Relaxed structures: P21/c ZrO2(11-1) on P21/c HfO2(11-1)

1 cell of ZrO2(11-1) on 1 of HfO2(11-1), with [101] along [101]; the film is strained by −0.9% and −1.1% in the plane and +0.9% along its normal. The learned potential PET-MAD placed the film on the substrate, for up to three pairs of terminations. DFT then relaxed up to 6 Å on each side of the interface, with the rest of the substrate held and the rest of the film rigid, and the same atoms of each slab alone.

The strained slab of P21/c ZrO2(11-1) alone (48 O and 24 Zr atoms), relaxed in r2SCAN+rVV10:
72
Lattice="6.7011 0 0 3.2166 6.506 0 0 0 32" pbc="T T F"
O 4.884 0.781 6.785
O 5.154 6.433 7.205
O 6.634 3.104 7.306
Zr 6.651 0.875 7.668
O 2.998 5.267 7.679
Zr 5.002 4.492 7.947
O 3.639 2.909 7.96
Zr 3.533 0.858 8.224
Zr 8.396 3.786 8.23
O 6.939 5.222 8.75
O 1.539 1.804 8.952
O 5.474 0.966 9.294
O 4.734 4.794 9.928
O 8.685 4.071 10.313
O 3.279 0.654 10.54
Zr 6.704 4.991 10.87
O 6.511 2.949 10.996
Zr 1.769 2.027 11.113
Zr 5.213 1.39 11.295
O 0.468 0.488 11.442
Zr 3.47 4.979 11.573
O 3.716 2.802 11.889
O 8.206 5.875 12.099
O 5.414 5.105 12.463
O 1.536 2.447 13.146
O 5.458 1.663 13.518
O 3.24 4.761 13.722
Zr 3.486 2.575 14.053
O 3.283 0.549 14.2
Zr 8.45 6.17 14.325
Zr 5.202 5.494 14.478
O 7.153 4.609 14.603
Zr 6.95 2.583 14.75
O 0.495 0.396 15.082
O 4.977 3.495 15.286
O 2.198 2.71 15.658
O 5.021 0.053 16.341
O 5.459 5.775 16.713
O 6.725 2.367 16.917
Zr 0.27 0.18 17.248
O 3.283 4.661 17.395
Zr 5.234 3.776 17.52
Zr 1.986 3.099 17.673
O 3.937 2.214 17.798
Zr 3.734 0.189 17.945
O 7.196 4.508 18.276
O 1.761 1.1 18.481
O 5.683 0.316 18.853
O 5.022 4.164 19.535
O 2.243 3.38 19.908
O 6.721 6.469 20.105
Zr 6.971 4.29 20.425
O 6.759 2.275 20.552
Zr 2.011 1.371 20.708
Zr 5.453 0.735 20.887
O 3.923 6.319 20.999
Zr 3.736 4.278 21.131
O 3.946 2.1 21.474
O 8.453 5.201 21.68
O 5.701 4.478 22.071
O 1.749 1.794 22.708
O 5.69 0.955 23.052
O 3.495 4.042 23.247
Zr 3.704 1.903 23.774
Zr 8.753 5.485 23.765
Zr 5.436 4.78 24.049
O 6.799 6.364 24.042
Zr 7.286 1.895 24.335
O 7.449 4.006 24.324
O 3.813 6.154 24.701
O 5.291 2.844 24.791
O 2.339 1.985 25.222
